Relaxed surfaces of HgAu7 (I4/mmm)

Miller indices refer to the conventional cell with roughly a = 4.2 Å, c = 16.5 Å. A slab's termination, or an adsorbate's site, needn't be the most stable one. Unless it was free, the lattice is the bulk crystal's, which may come from another functional.

A (114) slab (35 Au and 5 Hg atoms), relaxed in r2SCAN:
40
Lattice="5.8592 0 0 2.9296 10.2199 0 0 0 23.8634" pbc="T T F"
Hg 5.858 5.154 6.77
Au 1.468 2.576 7.13
Au 4.39 2.579 7.126
Au 2.93 5.221 7.107
Au 2.93 0.045 7.157
Au 5.859 0.066 7.187
Au 4.392 7.753 7.169
Au 7.327 7.751 7.168
Hg 2.932 3.522 9.513
Au 5.861 3.554 9.542
Au 1.46 0.927 9.558
Au 4.401 0.925 9.558
Au 4.412 6.061 9.56
Au 7.316 6.061 9.559
Au 2.932 8.561 9.562
Au 5.861 8.602 9.555
Au 2.93 1.822 11.932
Hg 5.859 1.822 11.932
Au 5.86 6.916 11.912
Au 4.402 9.454 11.905
Au 7.314 9.457 11.905
Au 1.474 4.408 11.958
Au 4.387 4.41 11.959
Au 2.928 6.948 11.951
Au 5.857 0.09 14.321
Au 1.458 2.719 14.305
Au 4.399 2.718 14.305
Au 2.928 5.263 14.309
Au 5.856 5.303 14.302
Au 4.377 7.804 14.303
Au 7.332 7.803 14.305
Hg 2.927 0.122 14.351
Au 1.469 1.066 16.737
Au 4.391 1.068 16.734
Au 2.929 3.599 16.706
Au 5.86 3.579 16.677
Au 4.396 6.112 16.695
Au 7.32 6.113 16.695
Au 5.858 8.643 16.756
Hg 2.93 8.71 17.093

A (116) slab (42 Au and 6 Hg atoms), relaxed in r2SCAN with the first 20 atoms held:
48
Lattice="5.8592 0 0 0 12.1392 0 0 0 25.8132" pbc="T T F"
Au 1.465 5.367 10.62
Au 4.394 5.367 10.62
Hg 0 7.897 11.152
Au 2.93 7.897 11.152
Au 1.465 10.427 11.683
Au 4.394 10.427 11.683
Au 0 0.751 12.145
Au 2.93 0.783 12.179
Au 1.465 3.246 12.641
Au 4.394 3.246 12.641
Au 0 5.776 13.172
Hg 2.93 5.776 13.172
Au 1.465 8.306 13.704
Au 4.394 8.306 13.704
Au 0 10.801 14.2
Au 2.93 10.769 14.166
Au 1.465 1.125 14.662
Au 4.394 1.125 14.662
Hg 0 3.655 15.193
Au 2.93 3.655 15.193
Hg 0 0.88 7.117
Au 2.93 0.963 7.414
Au 1.465 3.32 7.649
Au 4.395 3.32 7.649
Au 0 5.623 8.104
Au 2.93 5.622 8.123
Hg 2.93 10.354 8.204
Au 1.481 7.939 8.548
Au 4.379 7.939 8.548
Au 0 10.215 9.067
Au 1.458 0.372 9.731
Au 4.401 0.372 9.731
Au 2.93 2.859 10.143
Au 0 2.922 10.171
Au 1.467 6.188 15.688
Au 4.392 6.188 15.688
Au 0 8.71 16.113
Au 2.93 8.759 16.124
Au 1.452 11.106 16.852
Au 4.407 11.106 16.852
Au 0 1.37 17.219
Hg 2.93 1.276 17.622
Au 1.464 3.727 17.782
Au 4.395 3.727 17.782
Au 0 6.07 18.23
Au 2.93 6.073 18.204
Au 1.467 8.46 18.464
Au 4.392 8.46 18.464

A (001) slab (14 Au and 2 Hg atoms), relaxed in r2SCAN with the first 8 atoms held:
16
Lattice="4.143 0 0 0 4.143 0 0 0 28.8371" pbc="T T F"
Au 2.072 0 11.223
Au 0 2.072 11.223
Au 0 0 13.354
Hg 2.072 2.072 13.354
Au 2.072 0 15.484
Au 0 2.072 15.484
Au 0 0 17.517
Au 2.072 2.072 17.564
Au 2.072 0 7.164
Au 0 2.072 7.164
Au 0 0 9.183
Au 2.072 2.072 9.163
Au 2.072 0 19.588
Au 0 2.072 19.588
Au 2.072 2.072 21.572
Hg 0 0 21.963
